Relaxed structures: amorphous H46B40N14 at 1.917 g/cm³

A learned potential made each cell by melting and quenching, and DFT then relaxed it at 0 K.

A cell of the glass, at a fixed density (59 B, 68 H and 21 N atoms), relaxed in r2SCAN+rVV10:
148
Lattice="9.5341 0 0 0 9.5341 0 0 0 9.5341" pbc="T T T"
H 0.159 0.36 0.043
H 8.409 0.616 0.124
N 1.1 0.007 0.304
H 2.199 1.945 0.292
H 0.811 7.179 0.507
H 2.961 5.721 0.628
H 3.721 0.26 0.721
H 5.915 1.84 0.819
B 7.98 3.408 0.934
H 6.423 8.721 0.988
B 6.609 6.078 1.149
H 5.535 6.584 1.123
H 4.114 2.866 1.177
B 9.455 4.428 1.21
H 7.817 2.279 1.335
H 2.04 3.604 1.286
B 8.225 6.713 1.348
H 8.428 7.882 1.435
H 5.289 0.531 1.554
H 2.219 7.625 1.563
B 6.767 4.45 1.683
B 1.084 9.326 1.748
H 9.063 1.172 1.869
H 5.751 3.796 1.962
H 2.399 1.124 2.073
N 3.919 2.792 2.181
N 1.738 8.23 2.217
H 4.218 8.94 2.193
N 4.568 0.359 2.262
B 2.572 3.649 2.345
B 9.199 5.612 2.305
H 2.36 5.75 2.337
N 0.133 0.659 2.527
B 3.443 1.408 2.534
B 8.243 4.191 2.486
B 7.512 5.751 2.617
H 5.082 7.045 2.599
N 2.997 5.049 2.68
H 7.841 8.871 2.933
H 0.702 1.438 2.983
B 5.186 3.144 2.993
H 0.431 5.927 3.149
N 1.556 3.066 3.376
B 4.063 5.483 3.384
N 5.976 1.969 3.523
H 0.982 3.907 3.452
N 4.579 6.849 3.476
B 8.775 9.355 3.524
H 9.231 2.81 3.596
B 5.023 0.797 3.705
N 8.256 3.172 3.655
B 1.713 7.854 3.659
H 1.809 6.699 3.825
H 6.173 8.663 3.84
B 7.336 1.971 3.878
H 9.318 7.334 3.878
N 4.901 4.307 3.992
N 7.086 6.255 4.001
N 3.584 1.333 4.089
H 6.044 6.478 4.054
N 0.175 8.246 4.119
H 7.531 7.152 4.211
B 4.176 8.06 4.168
H 1.926 3.053 4.325
N 2.896 8.567 4.332
H 5.773 4.593 4.428
N 5.386 9.02 4.387
N 8.153 0.848 4.548
H 3.589 2.214 4.59
H 8.358 3.668 4.564
H 1.72 5.024 4.606
B 2.608 0.373 4.696
H 7.396 5.695 4.804
H 8.991 1.309 4.928
H 4.39 4 4.856
H 0.161 8.279 5.131
N 1.41 0.705 5.38
H 1.239 1.699 5.479
H 9.41 3.371 5.57
H 3.787 6.536 5.625
H 1.621 7.513 5.603
H 8.739 5.91 5.727
H 7.968 7.575 5.66
H 6.469 2.765 5.824
B 1.702 5.03 5.773
B 5.844 9.181 5.85
B 7.485 0.403 5.893
H 2.443 2.684 5.98
H 3.928 1.394 6.218
H 4.453 3.892 6.328
B 1.562 6.633 6.334
B 7.296 8.266 6.328
B 0.455 3.941 6.436
B 3.078 6.032 6.422
B 0.078 5.704 6.496
H 5.598 6.554 6.478
B 6.458 1.825 6.569
H 3.677 8.406 6.613
B 4.896 0.939 6.698
B 2.017 3.552 6.667
B 3.456 4.403 6.749
B 1.416 0.029 6.758
H 2.311 8.838 6.813
H 9.036 1.916 6.905
B 5.882 7.629 6.873
B 4.671 8.802 7.039
H 6.965 5.236 7.097
B 8.053 1.338 7.204
H 2.572 1.606 7.349
N 0.199 8.667 7.346
B 8.314 9.204 7.255
B 0.491 7.119 7.511
H 1.054 1.931 7.735
N 1.744 1.174 7.767
B 9.2 4.288 7.901
B 2.318 6.802 7.943
B 5.365 1.964 7.968
B 3.617 5.469 7.986
H 4.689 2.897 8.114
B 7.606 5.077 8.082
B 7.043 2.159 8.214
H 2.787 7.834 8.208
B 7.058 8.185 8.154
B 2.716 4.033 8.263
H 0.354 8.917 8.302
H 4.688 5.741 8.354
B 9.118 5.94 8.36
B 5.337 8.145 8.434
B 4.787 0.344 8.484
B 7.81 3.511 8.683
B 7.647 0.55 8.753
H 7.793 7.593 8.95
H 3.142 3.204 8.975
B 1.012 6.527 9.091
H 4.703 7.413 9.102
H 3.262 8.724 9.139
B 2.158 0.954 9.199
H 5.55 4.348 9.208
B 0.755 4.833 9.206
B 2.364 5.511 9.161
N 3.471 0.187 9.283
B 6.081 1.284 9.318
B 7.654 6.322 9.287
B 9.402 3.388 9.395
B 6.3 9.142 9.411
H 0.364 2.33 9.492
B 6.653 4.658 9.495
H 1.202 8.565 9.502

A cell of the glass, at a fixed density (60 B, 69 H and 21 N atoms), relaxed in r2SCAN+rVV10:
150
Lattice="9.5715 0 0 0 9.5715 0 0 0 9.5715" pbc="T T T"
B 9.286 9.343 0.048
H 2.178 0.404 0.278
B 8.034 3.515 0.267
B 0.276 7.678 0.324
H 5.481 0.911 0.355
B 6.595 1.143 0.405
N 4.106 4.41 0.574
H 7.821 4.599 0.618
H 2.453 6.453 0.839
N 3.426 6.765 0.77
B 7.736 9.466 0.754
N 3.928 9.189 0.931
N 3.81 2.109 0.964
B 4.392 5.654 1.048
H 8.417 5.736 1.141
H 4.927 9.363 1.072
B 7.03 2.625 1.163
B 8.585 6.875 1.199
B 9.055 2.376 1.285
B 0.823 8.915 1.344
H 1.956 9.05 1.254
B 0.783 3.739 1.354
H 6.384 5.29 1.432
B 7.29 7.996 1.452
B 9.148 0.589 1.562
H 6.755 1.474 1.631
H 1.854 3.292 1.558
B 4.144 3.346 1.564
H 0.508 4.819 1.746
N 5.633 5.932 1.658
B 3.7 7.931 1.727
B 3.488 0.927 1.787
B 5.913 7.264 1.783
H 6.327 3.254 1.859
B 0.372 7.44 2.033
H 2.342 0.947 2.119
H 9.541 3.01 2.259
H 4.938 7.842 2.286
H 1.172 6.677 2.432
B 7.873 9.281 2.528
H 2.761 5.366 2.639
B 8.372 7.595 2.767
B 9.563 8.963 2.83
H 5.247 0.399 2.937
N 4.376 3.538 3.04
N 4.279 0.699 3.066
H 7.854 4.174 3.05
H 2.095 8.013 3.105
H 5.196 4.127 3.165
N 3.111 7.974 3.186
H 7.994 2.436 3.378
H 1.469 3.176 3.376
H 4.378 1.647 3.473
B 7.107 0.544 3.746
H 0.562 5.288 3.731
N 2.835 5.431 3.652
H 0.542 9.289 3.798
N 7.379 1.873 3.938
H 1.849 5.492 3.947
H 5.663 5.512 3.897
H 4.675 6.742 4.027
B 3.448 9.325 3.985
H 2.397 0.268 4.13
N 2.142 3.044 4.11
B 3.317 3.964 4.085
B 7.913 4.746 4.081
B 8.056 6.57 4.08
B 3.516 6.748 4.111
H 6.336 0.121 4.525
H 9.408 1.489 4.541
H 6.921 2.435 4.638
B 9.333 5.502 4.555
B 6.596 5.658 4.567
H 6.085 7.931 4.607
H 0.689 7.662 4.823
H 4.72 1.821 4.909
B 1.862 1.991 4.992
N 0.639 1.328 5.123
B 6.819 7.23 5.198
B 9.359 7.032 5.278
H 5.021 8.782 5.37
N 4.08 9.176 5.413
H 9.254 3.13 5.473
B 8.743 4.175 5.476
H 0.559 0.458 5.621
B 7.037 4.351 5.614
H 4.773 3.848 5.698
N 3.795 4.153 5.712
H 2.141 6.597 5.734
N 3.149 6.802 5.672
B 4.294 1.15 5.796
H 6.331 3.403 5.757
H 8.156 9.174 5.929
N 2.873 1.756 6.089
B 6.282 5.831 6.225
B 8.105 8.021 6.201
H 2.07 8.733 6.2
B 0.077 5.506 6.316
B 3.177 8.287 6.31
H 6.204 1.462 6.436
H 7.802 1.637 6.436
B 3.783 5.561 6.399
H 1.178 5.132 6.538
H 5.057 5.792 6.549
H 2.378 1.163 6.747
B 2.991 3.171 6.695
N 5.295 1.332 6.847
H 1.944 3.693 6.794
B 6.648 7.354 6.896
B 9.426 7.185 6.957
B 8.132 4.566 7.053
H 0.911 2.542 7.186
H 5.712 8.013 7.174
H 0.851 7.718 7.281
H 0.229 9.526 7.358
H 5.403 0.582 7.506
B 8.091 1.76 7.57
H 2.309 5.764 7.782
B 7.1 5.894 7.791
N 3.321 5.628 7.907
B 8.826 5.871 7.863
B 8.002 7.374 7.922
B 0.092 2.296 7.952
H 4.611 2.869 7.956
N 3.298 8.2 8.038
H 6.805 9.425 8.036
B 9.251 0.649 8.136
N 3.605 3.044 8.134
B 8.328 3.33 8.157
H 1.932 0.677 8.288
H 2.296 8.204 8.253
H 5.984 3.037 8.497
H 4 0.831 8.602
B 7.508 0.538 8.654
H 6.45 5.466 8.687
B 3.841 6.878 8.666
H 5.021 6.866 8.718
H 5.249 8.948 8.716
H 9.417 5.528 8.819
B 6.943 2.492 8.887
B 3.294 4.344 8.88
B 4.111 9.172 8.925
H 2.13 4.357 9.133
N 1.995 1.162 9.183
B 3.311 1.981 9.19
H 1.052 7.118 9.203
B 0.524 1.465 9.411
B 0.023 3.131 9.423
B 8.166 7.951 9.468
H 0.873 4.029 9.566

A cell of the glass, at a fixed density (60 B, 69 H and 21 N atoms), relaxed in r2SCAN+rVV10:
150
Lattice="9.5715 0 0 0 9.5715 0 0 0 9.5715" pbc="T T T"
B 4.045 8.689 0.095
H 7.798 9.421 0.125
H 1.013 0.692 0.247
H 8.606 2.893 0.158
H 3.136 9.43 0.245
H 4.284 2.105 0.387
B 6.964 5.705 0.356
H 4.993 5.307 0.484
B 0.266 6.059 0.471
H 1.495 8.354 0.549
B 4.615 7.22 0.767
B 6.418 7.277 0.793
B 0.531 7.71 0.815
B 5.572 8.68 0.997
B 8.383 5.438 1.146
B 2.762 3.983 1.211
B 0.149 4.529 1.225
H 9.121 8.255 1.201
B 1.979 2.4 1.39
B 3.72 2.556 1.464
H 4.28 6.645 1.727
H 3.041 9.13 1.695
H 8.375 9.529 1.688
B 7.081 6.31 1.888
H 5.434 0.873 2.006
H 8.043 3.683 1.954
B 0.847 6.508 2.03
H 2.977 6.767 2.038
H 5.108 4.66 2.145
H 6.489 3.156 2.238
B 1.28 3.801 2.158
H 8.275 6.44 2.174
B 4.114 4.055 2.299
N 5.646 9.488 2.309
H 7.766 2.024 2.352
N 7.453 3.021 2.546
N 8.211 0.439 2.566
B 2.907 1.471 2.564
N 2.267 6.297 2.613
N 3.139 9.516 2.644
B 2.574 4.81 2.701
H 6.324 5.875 2.709
H 0.577 8.207 2.915
B 1.368 2.287 2.969
H 0.154 6.424 3.009
H 0.324 1.743 3.085
B 4.184 2.533 3.117
H 5.014 7.004 3.072
H 2.315 9.172 3.147
B 6.901 0.142 3.221
H 7.324 5.281 3.349
B 4.504 9.147 3.316
B 9.303 0.442 3.523
H 5.175 2.045 3.467
H 2.263 6.733 3.535
H 8.9 5.05 3.653
N 0.665 8.899 3.67
B 1.704 3.785 3.81
N 4.814 7.663 3.825
H 6.513 1.113 3.871
B 3.458 3.957 3.916
H 7.838 7.979 3.937
B 2.716 2.354 4.044
B 7.7 3.379 4.037
N 7.973 4.901 4.064
H 4.545 0.22 4.305
N 7.153 8.623 4.34
H 4.023 7.312 4.36
H 9.096 0.984 4.546
H 8.637 2.812 4.497
H 5.62 3.627 4.545
H 1.022 4.279 4.646
N 6.457 3.173 4.918
B 5.957 7.837 4.899
B 1.296 8.547 4.858
H 2.827 1.72 5.011
N 4.077 4.726 5.013
H 1.829 7.478 5.019
H 3.568 5.591 5.169
B 7.847 5.836 5.223
H 5.779 5.799 5.386
H 1.761 0.891 5.548
B 6.202 1.765 5.461
B 7.785 9.354 5.536
H 0.251 5.701 5.589
N 9.071 6.385 5.605
N 6.532 6.484 5.604
H 5.393 8.461 5.715
H 6.646 3.731 5.753
N 7.311 1.027 5.943
H 4.137 2.121 5.857
H 1.698 2.963 5.895
H 3.954 4.263 5.912
N 1.572 9.536 5.934
N 4.961 1.59 6.065
H 9.534 1.999 6.112
H 7.941 4.554 6.192
N 8.839 8.763 6.296
H 4.751 0.694 6.482
H 3.981 6.723 6.463
B 9.272 7.466 6.486
H 2.409 9.295 6.469
H 5.401 4.504 6.826
B 0.277 0.097 6.948
N 9.404 1.52 7.004
B 1.743 3.147 7.036
H 2.266 5.572 7.017
H 6.628 8.955 6.989
H 3.847 9.002 7.113
B 7.906 1.488 7.243
B 6.366 6.657 7.211
B 8.298 4.135 7.256
H 4.215 3.375 7.413
H 6.439 3.071 7.484
H 1.093 6.338 7.524
B 4.589 6.737 7.494
N 7.436 2.933 7.642
N 0.591 7.218 7.624
H 2.856 0.903 7.7
B 1.941 4.681 7.741
B 5.473 5.27 7.706
B 0.344 3.959 7.77
H 1.287 7.923 7.839
B 3.168 3.39 7.923
B 6.254 8.304 7.864
B 0.662 2.279 7.994
B 4.436 8.459 7.991
H 5.223 1.774 8.128
B 2.357 1.884 8.094
H 8.222 5.054 8.15
H 0.609 9.387 8.05
H 7.742 0.776 8.166
B 7.06 5.504 8.314
H 7.532 2.938 8.66
B 7.458 7.161 8.705
H 2.496 7.11 8.847
B 9.225 7.142 8.912
B 3.661 7.222 8.897
N 5.522 1.311 8.978
B 4.226 5.564 8.989
B 5.47 9.425 8.974
H 6.455 1.607 9.218
B 2.856 4.545 9.184
B 0.978 4.796 9.19
B 5.77 4.701 9.287
B 0.137 3.207 9.374
B 1.301 1.809 9.517
B 2.939 2.715 9.475
H 5.731 3.538 9.478
B 6.936 8.643 9.481

A cell of the glass, at a fixed density (60 B, 69 H and 21 N atoms), relaxed in r2SCAN+rVV10:
150
Lattice="9.5715 0 0 0 9.5715 0 0 0 9.5715" pbc="T T T"
H 3.513 0.577 0.085
H 4.317 6.541 0.09
H 8.399 1.566 0.165
B 8.299 7.91 0.174
H 1.329 5.1 0.295
N 7.001 7.321 0.298
H 2.592 7.424 0.345
H 0.555 0.383 0.415
N 6.137 1.031 0.445
B 7.17 5.86 0.404
H 6.964 0.433 0.507
H 5.347 0.444 0.718
H 3.763 5.093 0.727
H 0.292 6.533 0.729
H 9.435 2.692 0.957
B 2.496 3.058 0.975
H 6.04 5.384 1.016
H 8.065 5.387 1.028
B 3.052 0.234 1.107
H 6.279 1.774 1.139
N 9.378 7.342 1.122
H 5.087 8.51 1.193
B 1.228 0.241 1.343
B 1.63 4.519 1.303
H 6.673 3.283 1.417
B 2.597 7.999 1.378
B 0.729 3.014 1.676
B 3.292 4.613 1.723
B 2.349 1.559 1.794
H 3.475 3.296 1.762
B 4.12 8.73 1.836
H 8.849 6.896 1.888
B 0.884 8.141 1.88
H 9.072 5.025 2.248
B 6.15 5.35 2.295
B 6.183 3.633 2.438
H 4.743 1.602 2.485
B 0.491 4.493 2.513
H 6.416 7.934 2.479
H 8.603 9.499 2.508
B 0.917 1.418 2.637
B 3.722 0.782 2.675
B 0.199 9.452 2.703
B 4.578 4.436 2.822
B 1.909 5.435 2.839
B 1.937 7.136 2.812
B 3.635 7.419 2.804
B 6.212 6.889 2.958
B 4.984 2.691 3.197
B 4.762 6.225 3.195
H 6.932 0.201 3.545
B 2.276 1.634 3.548
H 7.355 1.835 3.5
B 0.611 2.958 3.462
H 8.38 3.899 3.469
B 7.442 5.989 3.546
H 8.543 6.403 3.457
B 4.144 8.87 3.56
B 7.305 4.221 3.67
B 0.861 8.168 3.678
B 6.593 2.68 3.784
B 1.22 0.297 4.084
H 9.283 2.571 4.119
B 1.114 4.493 4.092
B 3.038 0.342 4.248
B 3.913 3.478 4.244
B 2.621 8.122 4.151
H 5.124 8.867 4.191
H 7.189 8.308 4.318
N 7.327 9.302 4.335
B 2.208 3.103 4.418
H 0.104 7.634 4.421
B 4.325 5.146 4.496
B 2.683 4.89 4.589
B 5.96 6.518 4.6
B 5.26 2.457 4.849
H 0.358 4.919 4.892
B 7.159 5.286 5.048
H 0.681 0.544 5.096
H 3.592 0.6 5.24
H 2.748 7.619 5.215
B 7.97 0.37 5.348
H 5.235 1.383 5.326
H 5.874 7.464 5.306
H 8.135 1.53 5.381
B 6.529 3.644 5.372
H 2.108 2.701 5.503
B 4.749 3.847 5.713
H 2.439 5.143 5.735
H 8.113 5.588 5.682
B 5.669 5.214 5.776
H 0.342 1.987 5.938
H 1.058 6.417 6.019
H 1.051 8.479 6.123
H 4.969 9.203 6.063
H 2.781 1.119 6.188
H 7.239 3.189 6.197
H 8.295 8.129 6.22
H 8.934 4.075 6.344
H 4.138 6.838 6.54
N 8.312 9.109 6.497
H 4.1 3.683 6.713
H 1.799 3.805 6.684
H 7.245 1.643 6.904
H 5.674 5.628 6.859
H 4.767 1.809 6.958
B 0.913 1.909 6.956
N 2.24 1.093 7.053
H 7.665 6.951 7.051
N 1.045 8.353 7.139
B 1.071 6.719 7.162
B 4.91 9.237 7.25
N 1.174 3.422 7.402
B 9.421 4.147 7.405
H 2.641 5.371 7.389
B 3.746 7.085 7.624
B 9.421 9.221 7.617
H 2.7 1.706 7.74
B 8.051 6.1 7.742
B 2.211 9.214 7.708
N 4.871 1.175 7.753
N 9.51 5.774 7.847
N 2.423 6.262 7.844
N 3.609 8.588 7.812
B 7.401 9.267 7.8
N 7.288 1.266 7.854
N 6.091 8.624 7.948
N 0.141 1.162 7.991
H 4.047 1.314 8.317
H 1.646 3.428 8.3
N 8.564 3.391 8.491
H 5.203 3.705 8.498
B 7.191 3.947 8.534
N 7.117 5.353 8.55
H 5.26 5.806 8.52
B 6.053 1.701 8.559
B 8.498 1.831 8.571
N 6.046 3.181 8.661
N 8.521 8.769 8.712
H 0.767 1.066 8.794
H 3.328 3.828 8.789
H 0.136 5.654 8.842
H 2.28 6.06 8.836
N 4.77 6.682 8.754
H 3.75 8.707 8.816
H 1.903 9.357 8.836
B 5.99 7.619 8.882
N 3.145 2.902 9.181
H 4.077 2.609 9.45
H 8.973 3.647 9.406

A cell of the glass, at a fixed density (60 B, 69 H and 21 N atoms), relaxed in r2SCAN+rVV10:
150
Lattice="9.5715 0 0 0 9.5715 0 0 0 9.5715" pbc="T T T"
B 6.542 3.03 0.062
B 0.344 6.512 0.175
B 2.099 6.539 0.187
H 6.049 6.282 0.273
H 4.291 1.532 0.487
B 8.379 7.277 0.647
H 3.57 4.896 1.003
H 5.771 8.216 1.007
B 5.676 9.405 1.042
B 7.505 0.665 1.087
H 0.569 1.131 1.134
B 7.798 2.505 1.077
H 8.831 3.107 1.067
B 2.36 9.117 1.061
B 0.646 9.515 1.144
B 8.559 8.925 1.224
H 3.036 0.448 1.354
B 2.805 7.494 1.417
H 2.876 2.3 1.462
B 5.274 3.15 1.55
H 1.171 3.066 1.793
H 6.488 5.454 1.817
B 9.166 6.201 1.759
B 1.397 6.441 1.797
B 4.107 4.414 1.915
H 8.791 5.083 1.906
H 3.837 7.22 1.906
H 1.873 5.464 2.245
B 3.74 2.79 2.273
B 5.78 4.658 2.328
B 8.314 7.596 2.33
B 2.027 2.519 2.421
B 1.615 8.299 2.444
B 4.926 0.174 2.553
B 6.411 0.677 2.567
B 7.605 1.825 2.613
B 9.502 8.802 2.632
H 0.043 2.039 2.655
H 1.842 1.455 2.89
B 5.088 1.932 2.916
B 6.42 3.051 2.918
H 7.299 7.527 2.943
B 0.302 7.174 2.997
H 4.093 9.105 3.084
H 0.61 4.527 3.257
N 8.933 1.756 3.355
B 3.119 3.953 3.353
B 4.489 5.209 3.391
H 2.18 8.701 3.404
H 6.109 9.342 3.364
H 4.332 6.374 3.495
B 1.449 3.809 3.677
B 9.327 0.382 3.773
H 7.828 5.304 3.912
B 3.881 2.551 4.041
B 5.962 4.41 4.027
H 6.683 6.334 4.291
B 5.49 2.817 4.445
H 8.471 3.74 4.38
H 2.5 6.217 4.387
H 0.823 0.344 4.487
B 9.079 2.727 4.539
H 8.309 9.516 4.503
H 2.966 0.755 4.583
N 7.057 5.42 4.584
B 0.479 6.79 4.606
H 3.202 7.952 4.6
N 0.954 2.978 4.738
B 4.206 4.061 4.734
H 4.728 0.143 4.801
H 6.544 8.059 4.765
H 1.641 4.985 4.937
N 3.078 1.693 4.964
N 1.767 5.99 5.066
H 5.084 6.485 5.143
H 0.948 7.91 5.068
H 5.894 2.176 5.363
H 7.447 2.197 5.523
B 1.659 2.022 5.552
N 8.875 6.695 5.578
B 8.394 0.426 5.71
N 8.425 1.972 5.744
B 3.397 8.307 5.716
N 4.754 9.167 5.658
H 3.653 1.609 5.798
B 6.129 8.53 5.777
B 7.836 5.834 5.909
B 1.231 0.405 5.964
H 0.098 4.225 6.035
H 5.82 4.561 6.167
B 0.215 7.697 6.164
N 7.067 0.053 6.32
B 4.935 6.45 6.299
N 2.398 9.202 6.32
H 4.686 0.252 6.442
B 3.907 4.152 6.442
N 9.514 9.23 6.371
H 6.519 0.906 6.454
B 2.282 6.186 6.505
N 3.563 7.027 6.608
H 1.944 2.631 6.807
N 5.198 4.995 6.84
H 4.025 3.047 6.92
N 5.924 7.531 6.896
N 0.086 3.944 7.016
H 2.811 0.112 7.119
B 8.669 2.688 7.082
N 2.6 4.791 7.114
N 1.093 6.971 7.225
H 5.887 2.112 7.306
H 7.624 3.279 7.339
N 7.531 5.463 7.308
H 6.814 7.187 7.256
H 7.24 9.382 7.31
H 9.401 9.225 7.39
B 1.537 3.687 7.478
H 0.462 6.203 7.462
H 3.563 7.338 7.588
H 5.506 7.945 7.732
B 8.489 4.493 7.826
B 6.137 5.329 7.938
H 2.927 5.015 8.058
H 9.362 0.957 8.201
N 8.874 1.833 8.328
H 8.713 8.646 8.44
H 4.067 0.342 8.484
H 1.545 0.567 8.484
B 6.026 1.842 8.457
B 1.317 7.546 8.618
H 6.843 8.9 8.633
H 0.066 2.349 8.869
N 1.519 3.227 8.888
H 3.846 8.098 8.858
H 4.084 3.237 8.96
H 8.544 4.219 8.961
N 5.54 5.994 9.025
H 0.07 5.586 9.058
B 6.538 0.326 9.189
B 4.899 0.765 9.213
B 7.594 1.667 9.183
H 2.367 2.75 9.163
H 6.672 4.121 9.213
B 1.477 9.168 9.164
H 4.615 5.689 9.297
B 9.45 8.369 9.337
H 2.599 5.537 9.41
B 2.79 8.045 9.368
B 4.872 2.541 9.498
H 7.498 6.953 9.521
H 1.344 3.966 9.564

A cell of the glass, at a fixed density (60 B, 69 H and 21 N atoms), relaxed in r2SCAN+rVV10:
150
Lattice="9.5715 0 0 0 9.5715 0 0 0 9.5715" pbc="T T T"
B 3.246 2.823 0.052
H 6.359 6.11 0.055
H 3.824 9.222 0.13
B 6.873 7.178 0.152
B 9.26 8.82 0.196
B 6.278 3.599 0.538
B 2.63 0.118 0.55
B 0.484 3.414 0.614
H 3.175 5.436 0.594
B 5.938 8.552 0.567
B 8.363 0.783 0.66
B 5.77 2.051 0.734
H 9.553 4.501 0.678
H 1.648 7.387 0.756
B 8.463 7.375 0.825
B 2.135 3.645 0.92
H 4.826 8.365 0.877
B 1.342 8.538 0.906
H 9.141 6.468 1.177
B 2.639 1.791 1.266
H 5.999 4.445 1.315
N 2.598 5.025 1.363
B 6.947 0.136 1.493
H 4.963 1.736 1.533
B 9.103 2.357 1.573
H 1.854 5.697 1.568
B 7.079 7.959 1.675
B 8.49 8.967 1.72
H 5.025 5.862 1.809
B 1.18 2.682 2.097
B 6.652 3.027 2.147
H 3.509 7.49 2.075
B 3.148 0.408 2.231
N 8.073 3.163 2.282
H 3.985 3.601 2.252
H 6.54 0.797 2.37
B 1.623 9.092 2.487
B 3.506 4.611 2.609
H 6.556 7.489 2.605
N 4.706 5.58 2.739
H 8.979 9.062 2.749
B 3.209 8.358 2.813
B 1.791 1.223 2.935
B 8.305 4.48 2.883
H 4.422 6.455 3.173
N 5.89 3.32 3.327
B 1.262 3.867 3.326
N 0.081 4.898 3.309
N 7.212 5.322 3.301
H 5.452 9.35 3.262
H 3.929 2.513 3.477
B 4.322 9.523 3.466
B 3.465 1.468 3.592
B 5.809 4.807 3.571
H 7.042 0.861 3.832
N 2.572 4.529 3.837
B 0.23 6.29 3.751
B 7.431 6.62 3.808
H 2.259 5.583 3.877
B 1.888 8.159 3.913
H 8.734 1.025 4.005
N 8.717 7.117 3.957
B 0.99 0.131 4.067
N 1.492 6.786 4.198
H 0.826 3.073 4.302
H 8.867 8.057 4.341
B 5.875 2.487 4.425
H 5.474 7.383 4.378
B 3.499 8.427 4.503
N 9.188 0.327 4.576
N 6.663 1.332 4.636
H 6.716 8.372 4.551
B 2.142 1.281 4.679
H 5.464 5.051 4.695
N 6.452 7.392 4.662
H 8.152 2.77 4.793
B 0.254 4.078 4.844
B 3.64 0.47 5
H 7.745 4.328 5.023
H 4.095 7.595 5.085
H 1.41 6.705 5.211
H 6.341 0.643 5.314
N 8.455 3.628 5.264
B 2.136 9.225 5.263
H 1.75 2.101 5.421
H 4.322 3.454 5.414
H 9.213 0.679 5.531
B 2.528 4.49 5.494
H 3.348 6.424 5.488
N 5.157 2.913 5.662
N 1.079 4.665 5.822
H 2.943 3.462 5.933
H 4.279 0.691 5.954
H 4.745 2.05 6.038
H 6.472 4.584 6.229
H 4.349 5.466 6.208
N 3.349 5.656 6.161
B 6.473 7.115 6.171
H 1.683 8.975 6.319
H 9.563 6.571 6.406
H 8.197 8.805 6.433
H 7.149 1.838 6.518
H 5.915 6.152 6.547
H 7.697 6.884 6.463
H 5.786 9.51 6.509
B 6.012 3.616 6.713
B 8.517 3.358 6.776
B 0.435 5.526 6.846
H 9.4 2.616 6.941
H 1.043 1.438 7.104
N 7.152 2.678 7.101
H 2.649 7.547 7.054
B 7.501 8.122 7.093
B 5.857 8.457 7.059
H 3.516 2.29 7.163
H 4.796 7.994 7.249
N 8.745 4.72 7.489
H 7.912 5.31 7.456
B 2.826 6.449 7.473
H 8.513 0.54 7.644
H 4.231 4.35 7.654
H 3.472 9.158 7.725
H 1.634 3.54 7.848
N 5.168 4.072 7.938
N 1.435 5.916 7.966
H 8.811 7.066 8.003
H 1.429 8.535 8.044
H 7.137 2.32 8.052
B 3.827 1.954 8.242
B 0.95 1.367 8.275
H 5.556 4.928 8.333
H 8.924 4.569 8.483
H 1.051 6.669 8.541
H 4.664 6.751 8.494
B 3.699 0.307 8.613
B 9.113 0.591 8.65
H 1.583 5.123 8.585
B 6.654 8.535 8.567
N 3.736 6.385 8.698
B 5.243 1.258 8.814
B 8.217 7.767 8.751
H 8.342 2.79 8.871
B 1.604 3.003 8.897
B 1.145 9.254 8.934
B 2.43 1.414 9.097
B 4.874 3.033 9.073
H 3.363 7.115 9.309
B 9.177 2.171 9.37
H 7.119 3.964 9.371
B 6.558 0.509 9.477
